Relaxed structures from a DFT study of the etch step (*O)3SiF + HF(g) + NH3(g) → (*O)2SiF2 + *OH + NH3(g) (HF breaking the Si-O back bond, with NH3 as the proton's relay) on α-cristobalite SiO2(101) with 4.9 single silanols per nm²

They can include metastable forms and reference structures, such as a clean host or a free molecule. Learned potentials proposed many of the starting structures, and made any amorphous part.

A slab (F2H19NO63Si32), relaxed in r2SCAN+rVV10 with the first 40 atoms held:
117
Lattice="12.8567 0 0 -2.0524 12.6918 0 0 0 25" pbc="T T F"
H 7.08 2.814 6
H 3.353 5.987 6
H -0.375 9.16 6
H 8.755 12.333 6
H 1.73 0.184 6.474
H 10.859 3.357 6.474
H 7.132 6.53 6.474
H 3.405 9.703 6.474
O 5.86 1.102 7.332
O 2.133 4.275 7.332
O 11.262 7.448 7.332
O 7.535 10.621 7.332
Si 6.589 2.542 7.355
Si 2.862 5.715 7.355
Si -0.866 8.888 7.355
Si 8.264 12.061 7.355
Si 2.254 0.295 7.843
O 9.267 0.518 7.774
Si 11.383 3.467 7.843
O 5.539 3.691 7.774
Si 7.656 6.64 7.843
O 1.812 6.864 7.774
Si 3.929 9.813 7.843
O 10.941 10.037 7.774
O 0 2.816 7.898
O 9.129 5.989 7.898
O 5.402 9.162 7.898
O 1.675 12.335 7.898
Si 5.232 0.017 8.345
O 2.383 1.84 8.29
Si 1.505 3.19 8.345
O 11.512 5.013 8.29
Si 10.634 6.363 8.345
O 7.785 8.186 8.29
Si 6.907 9.536 8.345
O 4.058 11.358 8.29
O 7.806 2.577 8.414
O 4.078 5.75 8.414
O 0.351 8.923 8.414
O 9.481 12.096 8.414
Si 9.111 1.72 8.843
Si 10.778 11.238 8.85
O 10.405 2.682 8.864
Si 5.378 4.891 8.853
O 6.679 5.848 8.864
Si 1.65 8.065 8.858
O 2.954 9.02 8.862
O -0.774 12.191 8.864
O 5.221 0.648 9.833
O 1.53 3.877 9.797
O 10.647 7.001 9.827
O 6.919 10.168 9.83
O 8.963 1.121 10.338
O 10.555 10.666 10.34
O 5.22 4.29 10.351
O 1.459 7.498 10.357
O 0.146 2.196 11.23
Si 0.878 3.638 11.244
Si 4.612 0.451 11.314
O 9.125 5.439 11.29
Si 9.977 6.818 11.277
O 5.479 8.563 11.331
Si 6.285 9.961 11.295
O 1.823 11.716 11.406
O -0.176 4.814 11.58
O 9.01 8.062 11.605
O 5.296 11.203 11.621
O 3.602 1.66 11.668
Si 9.491 1.409 11.84
Si -1.745 10.881 11.848
Si 5.685 4.537 11.882
Si 1.943 7.705 11.895
O -0.293 10.212 11.99
O 10.947 0.8 12.137
O 9.579 2.99 12.132
O 3.412 7.07 12.106
O 7.146 3.903 12.205
O 5.807 6.106 12.205
O -1.59 12.449 12.196
O 2.063 3.717 12.336
O 2.064 9.259 12.293
O 5.85 0.533 12.368
Si 12.511 1.14 12.365
Si 8.701 4.321 12.38
O 11.138 6.795 12.404
Si 4.946 7.464 12.407
O 7.458 10.018 12.403
Si 1.207 10.625 12.45
Si -0.392 5.93 12.738
Si 5.119 12.371 12.706
O 8.427 0.688 12.832
Si 3.327 2.814 12.781
O 0.887 6.908 12.834
Si 8.787 9.175 12.765
O 4.656 3.757 12.868
O 10.066 10.156 12.85
O -0.094 1.798 13.83
O 8.949 4.857 13.896
O 5.096 8.02 13.915
O 1.174 11.173 13.951
H 0.827 1.793 14.143
H 6.382 2.549 14.064
O -0.76 5.197 14.149
F 4.951 11.752 14.147
O 2.892 2.199 14.204
H 9.877 4.912 14.168
H 5.98 8.219 14.243
O 8.438 8.481 14.193
H 1.787 11.821 14.345
H -0.303 4.376 14.36
H 9.028 7.807 14.537
H 3.473 1.503 14.618
H 5.528 1.242 15.027
H 7.345 1.603 15.007
N 6.434 2.051 14.952
F 4.562 0.515 15.087
H 6.363 2.734 15.698

A slab (F2H19NO63Si32), relaxed in r2SCAN+rVV10 with the first 40 atoms held:
117
Lattice="12.8567 0 0 -2.0524 12.6918 0 0 0 25" pbc="T T F"
H 7.08 2.814 6
H 3.353 5.987 6
H -0.375 9.16 6
H 8.755 12.333 6
H 1.73 0.184 6.474
H 10.859 3.357 6.474
H 7.132 6.53 6.474
H 3.405 9.703 6.474
O 5.86 1.102 7.332
O 2.133 4.275 7.332
O 11.262 7.448 7.332
O 7.535 10.621 7.332
Si 6.589 2.542 7.355
Si 2.862 5.715 7.355
Si -0.866 8.888 7.355
Si 8.264 12.061 7.355
Si 2.254 0.295 7.843
O 9.267 0.518 7.774
Si 11.383 3.467 7.843
O 5.539 3.691 7.774
Si 7.656 6.64 7.843
O 1.812 6.864 7.774
Si 3.929 9.813 7.843
O 10.941 10.037 7.774
O 0 2.816 7.898
O 9.129 5.989 7.898
O 5.402 9.162 7.898
O 1.675 12.335 7.898
Si 5.232 0.017 8.345
O 2.383 1.84 8.29
Si 1.505 3.19 8.345
O 11.512 5.013 8.29
Si 10.634 6.363 8.345
O 7.785 8.186 8.29
Si 6.907 9.536 8.345
O 4.058 11.358 8.29
O 7.806 2.577 8.414
O 4.078 5.75 8.414
O 0.351 8.923 8.414
O 9.481 12.096 8.414
Si 9.109 1.722 8.848
Si 10.774 11.238 8.847
O 10.408 2.679 8.862
Si 5.377 4.89 8.856
O 6.679 5.847 8.863
Si 1.65 8.066 8.858
O 2.953 9.021 8.864
O -0.773 12.185 8.867
O 5.269 0.627 9.838
O 1.535 3.827 9.825
O 10.671 7.014 9.817
O 6.908 10.165 9.833
O 5.191 4.299 10.348
O 10.505 10.672 10.334
O 8.952 1.151 10.35
O 1.456 7.522 10.368
O 0.131 2.116 11.232
O 9.195 5.344 11.195
Si 4.6 0.395 11.284
Si 0.888 3.55 11.271
Si 9.994 6.751 11.251
O 5.48 8.519 11.303
Si 6.276 9.926 11.296
O 1.751 11.674 11.279
O 3.593 1.61 11.601
O -0.151 4.739 11.617
O 8.978 7.955 11.594
O 5.278 11.149 11.655
Si 11.045 10.827 11.848
Si 9.45 1.39 11.873
Si 5.673 4.506 11.883
Si 1.925 7.693 11.912
O -0.343 10.17 11.937
O 10.906 0.756 12.145
O 7.155 3.906 12.112
O 3.399 7.086 12.128
O 9.566 2.956 12.239
O 5.778 6.074 12.242
Si 8.695 4.312 12.347
Si 1.153 10.609 12.346
O -1.641 12.381 12.272
O 5.755 0.395 12.422
Si 12.465 1.09 12.38
O 2.043 3.565 12.398
O 11.151 6.74 12.38
Si 4.945 7.448 12.407
O 2.014 9.249 12.36
O 7.456 9.949 12.398
Si -0.389 5.875 12.748
Si 5.081 12.32 12.743
O 8.375 0.642 12.82
Si 3.37 2.713 12.78
O 4.642 3.713 12.843
O 0.88 6.872 12.837
Si 8.757 9.061 12.758
O 10.038 10.048 12.844
O -0.143 1.769 13.84
O 8.914 5.02 13.8
O 1.221 11.263 13.842
O 5.116 8.054 13.898
H 0.968 12.192 13.927
H 0.77 1.762 14.162
O 3.025 1.955 14.161
H 9.812 4.963 14.156
O -0.754 5.17 14.171
H 6.017 8.188 14.217
O 8.423 8.325 14.168
F 4.95 11.664 14.176
H 8.702 7.408 14.266
H -0.363 4.309 14.352
H 3.737 1.693 14.817
H 2.42 11.027 15.471
F 4.778 1.172 15.779
H 4.889 0.098 15.997
H 3.923 11.207 16.107
N 2.955 11.489 16.205
H 2.609 11.19 17.107

A slab (F2H19NO63Si32), relaxed in r2SCAN+rVV10 with the first 40 atoms held:
117
Lattice="12.8567 0 0 -2.0524 12.6918 0 0 0 25" pbc="T T F"
H 7.08 2.814 6
H 3.353 5.987 6
H -0.375 9.16 6
H 8.755 12.333 6
H 1.73 0.184 6.474
H 10.859 3.357 6.474
H 7.132 6.53 6.474
H 3.405 9.703 6.474
O 5.86 1.102 7.332
O 2.133 4.275 7.332
O 11.262 7.448 7.332
O 7.535 10.621 7.332
Si 6.589 2.542 7.355
Si 2.862 5.715 7.355
Si -0.866 8.888 7.355
Si 8.264 12.061 7.355
Si 2.254 0.295 7.843
O 9.267 0.518 7.774
Si 11.383 3.467 7.843
O 5.539 3.691 7.774
Si 7.656 6.64 7.843
O 1.812 6.864 7.774
Si 3.929 9.813 7.843
O 10.941 10.037 7.774
O 0 2.816 7.898
O 9.129 5.989 7.898
O 5.402 9.162 7.898
O 1.675 12.335 7.898
Si 5.232 0.017 8.345
O 2.383 1.84 8.29
Si 1.505 3.19 8.345
O 11.512 5.013 8.29
Si 10.634 6.363 8.345
O 7.785 8.186 8.29
Si 6.907 9.536 8.345
O 4.058 11.358 8.29
O 7.806 2.577 8.414
O 4.078 5.75 8.414
O 0.351 8.923 8.414
O 9.481 12.096 8.414
Si 9.11 1.72 8.843
O 10.406 2.681 8.864
Si 5.378 4.891 8.853
O 6.679 5.848 8.863
Si 1.649 8.064 8.858
O 2.953 9.02 8.862
Si 10.778 11.237 8.85
O -0.774 12.191 8.864
O 5.222 0.647 9.833
O 1.53 3.874 9.799
O 10.649 7.003 9.826
O 6.919 10.167 9.83
O 8.959 1.124 10.339
O 10.555 10.666 10.341
O 5.219 4.29 10.351
O 1.459 7.498 10.357
O 0.147 2.193 11.234
Si 0.88 3.635 11.247
Si 4.609 0.449 11.313
O 9.131 5.434 11.283
Si 9.979 6.815 11.275
O 5.479 8.562 11.331
Si 6.284 9.96 11.295
O 1.817 11.715 11.402
O -0.174 4.812 11.583
O 9.008 8.056 11.605
O 5.296 11.202 11.62
O 3.602 1.66 11.667
Si 9.488 1.408 11.841
Si -1.748 10.877 11.85
Si 5.685 4.537 11.882
Si 1.943 7.705 11.895
O -0.295 10.209 11.993
O 10.944 0.797 12.132
O 9.579 2.988 12.138
O 3.412 7.069 12.107
O 7.148 3.904 12.2
O 5.806 6.105 12.205
O -1.593 12.446 12.2
O 2.064 3.714 12.34
O 2.064 9.259 12.292
O 5.844 0.526 12.372
Si 12.507 1.137 12.367
Si 8.702 4.321 12.377
O 11.138 6.793 12.403
Si 4.945 7.463 12.407
O 7.458 10.015 12.403
Si 1.204 10.624 12.448
Si -0.392 5.929 12.739
Si 5.116 12.368 12.707
O 8.423 0.687 12.832
Si 3.33 2.812 12.783
O 0.887 6.908 12.835
Si 8.785 9.169 12.765
O 4.659 3.756 12.869
O 10.063 10.151 12.85
O -0.104 1.794 13.833
O 8.95 4.868 13.889
O 5.096 8.02 13.915
O 1.173 11.176 13.948
H 6.377 2.563 14.084
O -0.761 5.197 14.15
F 4.954 11.746 14.147
H 0.813 1.783 14.152
O 2.9 2.196 14.206
H 9.878 4.915 14.164
H 5.981 8.223 14.24
O 8.434 8.472 14.19
H 1.796 11.813 14.343
H -0.305 4.376 14.362
H 8.995 7.76 14.508
H 3.483 1.506 14.622
H 5.533 1.23 15.039
H 7.361 1.59 14.973
N 6.453 2.045 14.959
F 4.578 0.516 15.099
H 6.414 2.712 15.722

A slab (F2H19NO63Si32), relaxed in r2SCAN+rVV10 with the first 40 atoms held:
117
Lattice="12.8567 0 0 -2.0524 12.6918 0 0 0 25" pbc="T T F"
H 7.08 2.814 6
H 3.353 5.987 6
H -0.375 9.16 6
H 8.755 12.333 6
H 1.73 0.184 6.474
H 10.859 3.357 6.474
H 7.132 6.53 6.474
H 3.405 9.703 6.474
O 5.86 1.102 7.332
O 2.133 4.275 7.332
O 11.262 7.448 7.332
O 7.535 10.621 7.332
Si 6.589 2.542 7.355
Si 2.862 5.715 7.355
Si -0.866 8.888 7.355
Si 8.264 12.061 7.355
Si 2.254 0.295 7.843
O 9.267 0.518 7.774
Si 11.383 3.467 7.843
O 5.539 3.691 7.774
Si 7.656 6.64 7.843
O 1.812 6.864 7.774
Si 3.929 9.813 7.843
O 10.941 10.037 7.774
O 0 2.816 7.898
O 9.129 5.989 7.898
O 5.402 9.162 7.898
O 1.675 12.335 7.898
Si 5.232 0.017 8.345
O 2.383 1.84 8.29
Si 1.505 3.19 8.345
O 11.512 5.013 8.29
Si 10.634 6.363 8.345
O 7.785 8.186 8.29
Si 6.907 9.536 8.345
O 4.058 11.358 8.29
O 7.806 2.577 8.414
O 4.078 5.75 8.414
O 0.351 8.923 8.414
O 9.481 12.096 8.414
Si 9.108 1.72 8.845
Si 10.778 11.238 8.848
O 10.406 2.679 8.864
Si 5.377 4.892 8.852
O 6.68 5.847 8.864
Si 1.649 8.066 8.855
O 2.954 9.019 8.864
O -0.773 12.19 8.864
O 5.275 0.637 9.833
O 1.54 3.831 9.824
O 10.644 7.004 9.825
O 6.918 10.164 9.832
O 8.942 1.128 10.341
O 5.19 4.307 10.346
O 10.546 10.668 10.338
O 1.443 7.513 10.358
O 0.102 2.149 11.227
Si 4.613 0.406 11.283
Si 0.888 3.566 11.271
O 9.192 5.389 11.29
Si 10.004 6.793 11.289
O 5.487 8.533 11.319
Si 6.303 9.929 11.301
O 1.795 11.675 11.295
O 3.6 1.618 11.592
O -0.132 4.767 11.619
O 9.009 8.009 11.641
O 5.296 11.152 11.652
Si -1.753 10.854 11.846
Si 9.462 1.379 11.851
Si 5.679 4.503 11.877
Si 1.944 7.687 11.889
O -0.29 10.194 11.964
O 10.912 0.737 12.121
O 7.151 3.868 12.099
O 3.419 7.055 12.059
O 9.572 2.949 12.194
O -1.597 12.419 12.229
O 5.807 6.069 12.254
O 2.071 9.239 12.33
O 5.788 0.434 12.408
Si 12.469 1.097 12.362
O 2.042 3.553 12.401
Si 8.685 4.291 12.361
O 11.186 6.772 12.387
Si 4.954 7.429 12.386
O 7.475 9.968 12.404
Si 1.215 10.612 12.382
Si 5.088 12.321 12.734
O 8.383 0.658 12.832
Si 3.378 2.714 12.777
O 4.646 3.724 12.843
Si -0.364 5.897 12.759
O 0.917 6.881 12.843
Si 8.806 9.13 12.803
O 10.083 10.116 12.851
O -0.173 1.761 13.833
O 8.8 4.846 13.887
O 5.214 7.96 13.902
O 1.342 11.209 13.877
H 1.185 12.143 14.049
H 0.717 1.7 14.205
O 3.109 1.946 14.167
H 9.669 5.135 14.194
O -0.724 5.193 14.179
H 4.743 8.738 14.212
F 4.948 11.679 14.17
O 8.637 8.474 14.268
H -0.343 4.327 14.358
H 7.774 8.105 14.479
H 7.687 1.887 14.563
H 3.827 1.978 14.861
H 7.553 3.424 15.095
N 7.332 2.458 15.326
H 6.009 2.227 15.579
F 4.991 2.018 15.847
H 7.867 2.214 16.152

A slab (F2H16O63Si32), relaxed in r2SCAN+rVV10 with the first 40 atoms held:
113
Lattice="12.8567 0 0 -2.0524 12.6918 0 0 0 25" pbc="T T F"
H 7.08 2.814 6
H 3.353 5.987 6
H -0.375 9.16 6
H 8.755 12.333 6
H 1.73 0.184 6.474
H 10.859 3.357 6.474
H 7.132 6.53 6.474
H 3.405 9.703 6.474
O 5.86 1.102 7.332
O 2.133 4.275 7.332
O 11.262 7.448 7.332
O 7.535 10.621 7.332
Si 6.589 2.542 7.355
Si 2.862 5.715 7.355
Si -0.866 8.888 7.355
Si 8.264 12.061 7.355
Si 2.254 0.295 7.843
O 9.267 0.518 7.774
Si 11.383 3.467 7.843
O 5.539 3.691 7.774
Si 7.656 6.64 7.843
O 1.812 6.864 7.774
Si 3.929 9.813 7.843
O 10.941 10.037 7.774
O 0 2.816 7.898
O 9.129 5.989 7.898
O 5.402 9.162 7.898
O 1.675 12.335 7.898
Si 5.232 0.017 8.345
O 2.383 1.84 8.29
Si 1.505 3.19 8.345
O 11.512 5.013 8.29
Si 10.634 6.363 8.345
O 7.785 8.186 8.29
Si 6.907 9.536 8.345
O 4.058 11.358 8.29
O 7.806 2.577 8.414
O 4.078 5.75 8.414
O 0.351 8.923 8.414
O 9.481 12.096 8.414
Si 5.378 4.893 8.85
Si 1.647 8.065 8.847
Si 10.78 11.238 8.845
Si 9.101 1.715 8.862
O 10.409 2.668 8.864
O 6.681 5.85 8.864
O 2.954 9.018 8.869
O -0.772 12.191 8.866
O 5.27 0.649 9.824
O 1.581 3.828 9.824
O 10.692 7.004 9.826
O 6.84 10.204 9.819
O 5.201 4.321 10.349
O 1.428 7.487 10.339
O 10.587 10.641 10.333
O 8.913 1.146 10.369
O 0.425 1.967 11.242
O 9.543 5.113 11.207
Si 4.769 0.386 11.328
Si 1.066 3.448 11.3
Si 10.22 6.577 11.305
O 5.851 8.308 11.32
Si 6.535 9.766 11.338
O 2.19 11.55 11.426
O 3.579 1.417 11.714
O -0.058 10.179 11.725
O 11.086 0.655 11.786
Si 9.588 1.245 11.838
Si 5.819 4.397 11.843
O -0.047 4.521 11.755
O 3.599 6.979 11.752
Si 2.091 7.547 11.81
Si -1.577 10.72 11.792
O 7.327 3.827 11.874
O 9.128 7.613 11.865
O 7.928 9.867 12.136
O 5.564 10.801 12.145
O 6.048 0.699 12.274
Si 12.588 0.953 12.3
Si 8.844 4.154 12.315
O 11.46 6.653 12.333
Si 5.074 7.3 12.332
Si 1.404 10.485 12.343
O -1.537 12.238 12.342
O 9.663 2.767 12.372
O 2.265 3.55 12.376
O 5.899 5.918 12.393
O 2.192 9.067 12.374
Si 3.524 2.63 12.801
O 4.877 3.509 12.801
Si -0.149 5.747 12.808
O 1.2 6.639 12.806
Si 9.06 8.932 12.792
O 10.447 9.764 12.795
O 8.762 0.388 12.932
H 5.867 0.848 13.207
Si 5.979 11.742 13.388
O -0.168 1.554 13.805
O 8.986 4.831 13.789
O 5.036 7.926 13.829
O 1.343 11.14 13.829
H 12.42 2.463 13.975
H 8.517 5.653 13.964
H 4.382 8.609 14.002
O 3.408 2.051 14.306
O -0.411 5.162 14.3
O 8.668 8.427 14.28
F 4.736 12.008 14.323
F 6.939 10.967 14.389
H 2.678 1.455 14.496
H 0.958 10.633 14.546
H 11.534 5.198 14.605
H 8.13 9.02 14.811
